Relaxed point defects in Ag2Al2Se3S (C2)

Each is one defect in a periodic cell, named by the atoms that it adds and removes. Nearby atoms may have rearranged, and its site needn't be the most stable one. Unless it was free, the lattice is the bulk crystal's, which may come from another functional.

Cr in place of one Al atom (Ag12Al11CrS6Se18, charge +3, atomic moments summing to 1.8 μB), relaxed in r2SCAN:
48
Lattice="-3.3348 8.9735 -5.1742 3.3348 8.9735 5.1742 5.5535 0 -10.3734" pbc="T T T"
Se 3.308 13.342 -11.871
Se 3.308 7.353 -11.792
Ag 1.271 8.924 -11.2
Se 5.545 16.16 -10.357
Se 5.55 10.205 -10.35
Ag 3.778 5.941 -9.579
Ag 3.699 11.964 -9.591
Se 1.68 10.345 -8.958
Cr 6.002 2.876 -8.409
Al 6 8.871 -8.379
Al 6.024 14.838 -8.405
S 4.164 7.695 -7.758
S 4.154 13.682 -7.807
S 4.193 1.762 -7.748
Al 2.303 8.865 -7.172
Al 2.27 2.925 -7.144
Al 2.311 14.856 -7.147
Se 0.525 7.354 -6.61
Se 6.595 10.372 -6.594
Se 0.489 13.367 -6.638
Ag -1.496 8.927 -5.988
Ag 4.538 11.954 -5.994
Ag 4.629 5.956 -5.945
Se 2.783 4.201 -5.189
Se 2.728 10.186 -5.204
Se 2.762 16.166 -5.19
Ag 0.966 5.961 -4.38
Ag 0.922 11.947 -4.41
Ag 7.078 9.009 -4.344
Se 5.063 7.395 -3.753
Se 5.055 13.36 -3.783
Se -1.121 10.368 -3.721
Al 3.238 8.877 -3.253
Al 3.231 2.875 -3.227
Al 3.249 14.859 -3.239
S 1.391 1.705 -2.571
S 1.378 7.726 -2.612
S 1.402 13.67 -2.603
Al -0.474 2.844 -1.975
Al -0.409 14.887 -1.973
Al -0.452 8.856 -1.909
Se 3.84 10.365 -1.463
Ag 1.838 6.015 -0.795
Ag 1.826 11.956 -0.789
Se 0.05 4.16 0.029
Ag 4.278 8.972 0.772
Se 2.248 7.382 1.436
Se 2.278 13.344 1.459

Cr in place of one Al atom (Ag12Al11CrS6Se18, charge +1, atomic moments summing to 1.8 μB), relaxed in r2SCAN:
48
Lattice="-3.3348 8.9735 -5.1742 3.3348 8.9735 5.1742 5.5535 0 -10.3734" pbc="T T T"
Se 3.322 13.336 -11.863
Se 3.307 7.363 -11.822
Ag 1.281 8.94 -11.182
Se 5.547 10.193 -10.352
Se 5.541 16.16 -10.368
Ag 3.744 5.963 -9.6
Ag 3.692 11.976 -9.578
Se 1.688 10.35 -8.928
Cr 5.989 2.875 -8.418
Al 6.006 8.883 -8.396
Al 6.01 14.844 -8.418
S 4.164 1.755 -7.756
S 4.173 7.706 -7.765
S 4.15 13.7 -7.792
Al 2.312 8.863 -7.155
Al 2.278 2.922 -7.136
Al 2.304 14.856 -7.143
Se 0.528 7.358 -6.628
Se 6.63 10.355 -6.612
Se 0.504 13.357 -6.628
Ag 4.641 5.94 -5.969
Ag -1.48 8.946 -5.981
Ag 4.606 11.96 -5.986
Se 2.783 4.194 -5.181
Se 2.763 10.18 -5.199
Se 2.77 16.159 -5.192
Ag 0.939 5.957 -4.376
Ag 0.927 11.915 -4.393
Ag 7.038 8.974 -4.335
Se 5.043 13.368 -3.752
Se 5.031 7.372 -3.747
Se -1.115 10.359 -3.716
Al 3.239 2.884 -3.227
Al 3.24 8.886 -3.244
Al 3.241 14.861 -3.237
S 1.39 1.73 -2.585
S 1.384 7.738 -2.61
S 1.394 13.689 -2.609
Al -0.473 2.862 -1.975
Al -0.422 14.88 -1.975
Al -0.446 8.87 -1.914
Se 3.867 10.352 -1.458
Ag 1.836 5.997 -0.813
Ag 1.844 11.946 -0.813
Se 0.035 4.174 0.01
Ag 4.26 8.952 0.797
Se 2.235 7.373 1.441
Se 2.251 13.346 1.455

Cr in place of one Al atom (Ag12Al11CrS6Se18, charge -1, atomic moments summing to 3.3 μB), loosely relaxed in r2SCAN:
48
Lattice="-3.3348 8.9735 -5.1742 3.3348 8.9735 5.1742 5.5535 0 -10.3734" pbc="T T T"
Se 3.327 7.322 -11.807
Se 3.259 13.431 -11.813
Ag 1.294 8.848 -11.035
Se 5.491 10.149 -10.397
Ag 3.778 5.868 -9.558
Ag 3.708 12.03 -9.634
Se 1.731 10.378 -8.887
Cr 5.822 2.899 -8.491
Al 6.018 8.891 -8.436
Al 6.014 14.875 -8.432
S 4.175 7.727 -7.796
S 4.182 13.71 -7.767
S 4.073 1.6 -7.597
Al 2.292 2.824 -7.066
Al 2.343 8.875 -7.139
Al 2.327 14.842 -7.134
Se 6.68 10.384 -6.673
Se 0.568 7.347 -6.641
Se 0.578 13.313 -6.603
Ag -1.416 8.951 -5.997
Ag 4.681 11.969 -5.967
Ag 4.643 6.032 -5.938
Se 2.787 4.198 -5.16
Se 2.813 10.187 -5.193
Se 2.75 16.108 -5.151
Ag 0.916 5.938 -4.374
Ag 7.065 9.033 -4.378
Ag 0.886 11.867 -4.304
Se -1.127 10.294 -3.765
Se 5.042 7.395 -3.693
Se 5.043 13.314 -3.679
Al 3.257 2.891 -3.22
Al 3.24 8.891 -3.229
Al 3.239 14.817 -3.204
S 1.407 1.738 -2.622
S 1.391 7.742 -2.642
S 1.346 13.733 -2.605
Al -0.425 2.944 -2.01
Al -0.488 8.866 -2.018
Al -0.518 14.881 -1.927
Se 3.764 10.369 -1.428
Ag 1.949 6.037 -0.903
Ag 1.703 11.942 -0.865
Se 0.118 4.3 -0.165
Se 0.007 16.197 0.003
Ag 4.259 8.953 0.779
Se 2.24 7.382 1.438
Se 2.208 13.342 1.37

Cr in place of one Al atom (Ag12Al11CrS6Se18, charge -3, atomic moments summing to 3.4 μB), loosely relaxed in r2SCAN:
48
Lattice="-3.3348 8.9735 -5.1742 3.3348 8.9735 5.1742 5.5535 0 -10.3734" pbc="T T T"
Se 3.445 7.285 -11.7
Ag 1.376 8.894 -11.399
Se 3.678 13.289 -11.437
Ag 3.801 11.807 -9.179
Se 1.632 10.327 -8.989
Ag 3.911 5.338 -8.946
Al 5.993 8.886 -8.406
Al 6.071 14.972 -8.397
Cr 5.82 3.315 -8.268
S 4.033 1.735 -7.796
S 4.155 7.758 -7.769
S 4.207 13.859 -7.715
Al 2.288 2.912 -7.178
Al 2.344 8.928 -7.179
Al 2.281 14.909 -7.173
Se 0.574 7.386 -6.663
Se 6.733 10.326 -6.64
Se 0.615 13.284 -6.618
Ag 4.741 5.568 -6.35
Ag 4.642 11.856 -6.213
Ag -1.295 9.146 -5.884
Se 2.701 4.201 -5.167
Se 2.739 10.233 -5.211
Se 2.753 16.25 -5.24
Ag 0.849 5.932 -4.328
Ag 6.931 8.868 -4.245
Ag 0.864 11.911 -4.174
Se 4.878 7.254 -3.86
Se 4.809 13.257 -3.828
Se -1.2 10.459 -3.624
Al 3.205 2.883 -3.251
Al 3.236 8.895 -3.285
Al 3.229 14.933 -3.294
S 1.372 1.694 -2.671
S 1.368 7.786 -2.669
S 1.372 13.876 -2.625
Al -0.441 2.944 -2.041
Al -0.504 8.928 -2.005
Al -0.461 14.95 -1.796
Se 3.809 10.348 -1.481
Ag 1.922 5.998 -1.014
Ag 1.745 11.948 -1.037
Se 0.109 4.288 -0.258
Se 0.039 10.157 -0.001
Se 0.112 16.352 0.064
Ag 4.124 8.894 0.77
Se 2.124 13.314 1.31
Se 2.158 7.291 1.482

Cr in place of one Al atom (Ag12Al11CrS6Se18, charge -2, atomic moments summing to 3.8 μB), relaxed in r2SCAN:
48
Lattice="-3.3348 8.9735 -5.1742 3.3348 8.9735 5.1742 5.5535 0 -10.3734" pbc="T T T"
Se 3.329 7.354 -11.814
Se 3.367 13.412 -11.741
Ag 1.303 8.926 -11.094
Se 5.48 10.098 -10.392
Ag 3.757 5.865 -9.558
Ag 3.753 12.012 -9.578
Se 1.74 10.377 -8.884
Cr 5.757 2.917 -8.39
Al 6.017 8.852 -8.446
Al 6.024 14.906 -8.432
S 4.176 7.692 -7.786
S 3.938 1.546 -7.698
S 4.199 13.745 -7.742
Al 2.25 2.79 -7.094
Al 2.358 8.867 -7.14
Al 2.326 14.853 -7.125
Se 6.662 10.388 -6.731
Se 0.559 7.376 -6.635
Se 0.595 13.299 -6.599
Ag 4.713 5.974 -5.957
Ag 4.689 11.981 -5.964
Ag -1.351 9.069 -5.907
Se 2.798 4.167 -5.185
Se 2.853 10.16 -5.192
Se 2.766 16.147 -5.161
Ag 7.059 9.003 -4.489
Ag 0.944 5.914 -4.393
Ag 0.951 11.872 -4.293
Se 5.023 7.367 -3.699
Se -1.069 10.379 -3.686
Se 5.01 13.329 -3.673
Al 3.253 2.887 -3.223
Al 3.237 8.869 -3.211
Al 3.24 14.854 -3.212
S 1.396 1.742 -2.632
S 1.414 7.684 -2.625
S 1.364 13.773 -2.615
Al -0.453 8.859 -2.052
Al -0.443 2.972 -2.03
Al -0.488 14.898 -1.882
Se 3.682 10.384 -1.42
Ag 1.881 5.936 -0.87
Ag 1.61 11.955 -0.874
Se 0.023 4.254 -0.164
Se 0.074 16.253 0.009
Ag 4.238 8.957 0.764
Se 2.19 13.356 1.328
Se 2.245 7.352 1.442

Cr in place of one Al atom (Ag12Al11CrS6Se18, atomic moments summing to 2.6 μB), loosely relaxed in r2SCAN:
48
Lattice="-3.3348 8.9735 -5.1742 3.3348 8.9735 5.1742 5.5535 0 -10.3734" pbc="T T T"
Se 3.314 13.316 -11.885
Se 3.319 7.324 -11.816
Ag 1.293 8.852 -11.042
Se 5.508 10.168 -10.359
Se 5.511 16.163 -10.386
Ag 3.79 5.889 -9.579
Ag 3.699 12.009 -9.595
Se 1.718 10.368 -8.888
Cr 5.845 2.895 -8.508
Al 6.006 8.875 -8.407
Al 6.008 14.858 -8.441
S 4.173 7.698 -7.764
S 4.171 13.704 -7.776
S 4.125 1.651 -7.595
Al 2.285 2.858 -7.081
Al 2.328 8.862 -7.136
Al 2.321 14.854 -7.148
Se 0.521 7.374 -6.625
Se 6.665 10.373 -6.648
Se 0.545 13.347 -6.622
Ag 4.679 5.927 -5.961
Ag 4.666 11.976 -5.962
Ag -1.491 8.967 -5.942
Se 2.783 4.196 -5.16
Se 2.806 10.192 -5.201
Se 2.747 16.118 -5.163
Ag 0.926 5.949 -4.376
Ag 0.928 11.896 -4.369
Ag 7.062 9.053 -4.333
Se 5.046 7.388 -3.739
Se -1.142 10.387 -3.704
Se 5.053 13.34 -3.69
Al 3.25 2.886 -3.215
Al 3.243 8.893 -3.245
Al 3.243 14.838 -3.208
S 1.361 7.781 -2.662
S 1.401 1.733 -2.597
S 1.376 13.703 -2.609
Al -0.447 2.916 -2.012
Al -0.495 8.887 -1.954
Al -0.477 14.861 -1.983
Se 3.808 10.352 -1.439
Ag 1.917 6.068 -0.921
Ag 1.759 11.929 -0.852
Se 0.127 4.275 -0.135
Ag 4.263 8.953 0.796
Se 2.233 7.376 1.426
Se 2.223 13.343 1.387

Cr in place of one Al atom (Ag12Al11CrS6Se18, charge +2, atomic moments summing to 1.1 μB), relaxed in r2SCAN:
48
Lattice="-3.3348 8.9735 -5.1742 3.3348 8.9735 5.1742 5.5535 0 -10.3734" pbc="T T T"
Se 3.309 13.341 -11.872
Se 3.307 7.361 -11.812
Ag 1.275 8.937 -11.185
Se 5.545 16.155 -10.363
Se 5.558 10.21 -10.349
Ag 3.756 5.958 -9.59
Ag 3.705 11.974 -9.592
Se 1.683 10.352 -8.944
Cr 6.006 2.876 -8.414
Al 5.993 8.88 -8.383
Al 6.015 14.835 -8.412
S 4.162 7.698 -7.756
S 4.146 13.69 -7.802
S 4.195 1.771 -7.747
Al 2.293 8.857 -7.169
Al 2.302 14.858 -7.152
Al 2.274 2.931 -7.137
Se 0.517 7.349 -6.632
Se 6.609 10.367 -6.597
Se 0.493 13.364 -6.64
Ag -1.491 8.939 -5.984
Ag 4.55 11.949 -5.995
Ag 4.626 5.944 -5.944
Se 2.777 4.202 -5.185
Se 2.734 10.175 -5.202
Se 2.767 16.155 -5.197
Ag 0.931 5.966 -4.38
Ag 0.914 11.926 -4.411
Ag 7.076 9.008 -4.331
Se 5.062 7.393 -3.753
Se 5.052 13.357 -3.78
Se -1.12 10.358 -3.71
Al 3.232 2.88 -3.232
Al 3.247 8.881 -3.244
Al 3.24 14.855 -3.247
S 1.387 1.719 -2.576
S 1.391 7.731 -2.609
S 1.392 13.671 -2.613
Al -0.476 2.852 -1.979
Al -0.409 14.886 -1.976
Al -0.431 8.855 -1.894
Se 3.877 10.353 -1.463
Ag 1.841 6.004 -0.79
Ag 1.873 11.957 -0.803
Se 0.041 4.164 0.027
Ag 4.271 8.954 0.789
Se 2.237 7.381 1.445
Se 2.261 13.343 1.462
